Relaxed crystal structures

LiCrO2 (P63mc), relaxed in r2SCAN+U:
{"group": "P6_3mc", "cell": {"a": 2.892, "c": 19.406}, "sites": [["Cr", "2a", 0, 0, 0], ["Cr", "2b", "1/3", "2/3", 0.7526], ["Li", "2a", 0, 0, 0.1303], ["Li", "2b", "1/3", "2/3", 0.3773], ["O", "2b", "1/3", "2/3", 0.5566], ["O", "2b", "1/3", "2/3", 0.1959], ["O", "2a", 0, 0, 0.3085], ["O", "2b", "1/3", "2/3", 0.9434]]}

LiCrO2 (R3m), relaxed in r2SCAN+U:
{"group": "R3m", "cell": {"a": 2.889, "c": 43.836}, "sites": [["Cr", "3a", 0, 0, 0], ["Cr", "3a", 0, 0, 0.7785], ["Cr", "3a", 0, 0, 0.2238], ["Li", "3a", 0, 0, 0.0578], ["Li", "3a", 0, 0, 0.8364], ["Li", "3a", 0, 0, 0.6125], ["O", "3a", 0, 0, 0.6917], ["O", "3a", 0, 0, 0.42], ["O", "3a", 0, 0, 0.1369], ["O", "3a", 0, 0, 0.5319], ["O", "3a", 0, 0, 0.9151], ["O", "3a", 0, 0, 0.3082]]}

CrAsO3 (R-3), relaxed in r2SCAN+U:
{"group": "R-3", "cell": {"a": 4.862, "c": 20.088}, "sites": [["As", "6c", 0, 0, 0.0965], ["Cr", "6c", 0, 0, 0.3333], ["O", "18f", 0.329, -0.0003, 0.0555]]}

Cr2Si2O7 (P-31m), relaxed in r2SCAN+U:
{"group": "P-31m", "cell": {"a": 4.817, "c": 6.533}, "sites": [["Cr", "2c", "1/3", "2/3", 0], ["Si", "2e", 0, 0, 0.2554], ["O", "1b", 0, 0, 0.5], ["O", "6k", 0.3217, 0, 0.1708]]}

Cr2Si4O11 (R3), relaxed in r2SCAN+U:
{"group": "R3", "cell": {"a": 4.846, "c": 32.468}, "sites": [["Cr", "3a", 0, 0, 0.3333], ["Cr", "3a", 0, 0, 0.6666], ["Si", "3a", 0, 0, 0.051], ["Si", "3a", 0, 0, 0.949], ["Si", "3a", 0, 0, 0.1496], ["Si", "3a", 0, 0, 0.8504], ["O", "3a", 0, 0, 0.1002], ["O", "3a", 0, 0, 0.8998], ["O", "9b", 0.3209, 0.0001, 0.0341], ["O", "9b", 0.6791, -0.0001, 0.9658], ["O", "9b", 0.3333, 0.2841, 0.1667]]}

Cr2Si4O11 (P1), relaxed in r2SCAN+U:
{"group": "P1", "cell": {"a": 4.851, "b": 4.825, "c": 11.023, "alpha": 102.65, "beta": 91.19, "gamma": 119.81}, "sites": [["Cr", "1a", 0.3333, 0.6667, 0], ["Cr", "1a", 0.6662, 0.3332, 0], ["Si", "1a", 0.0609, 0.1083, 0.1559], ["Si", "1a", 0.9388, 0.8913, 0.8441], ["Si", "1a", 0.1527, 0.3962, 0.4501], ["Si", "1a", 0.8481, 0.7939, 0.55], ["O", "1a", 0.3611, 0.0727, 0.1043], ["O", "1a", 0.0407, 0.3946, 0.1044], ["O", "1a", 0.72, 0.7523, 0.1044], ["O", "1a", 0.6382, 0.9269, 0.8955], ["O", "1a", 0.9589, 0.6054, 0.8959], ["O", "1a", 0.2795, 0.2476, 0.8957], ["O", "1a", 0.1212, 0.2078, 0.3065], ["O", "1a", 0.8799, 0.7808, 0.6936], ["O", "1a", 0.5003, 0.7279, 0.5001], ["O", "1a", 0.8885, 0.506, 0.4615], ["O", "1a", 0.1122, 0.1563, 0.5386]]}
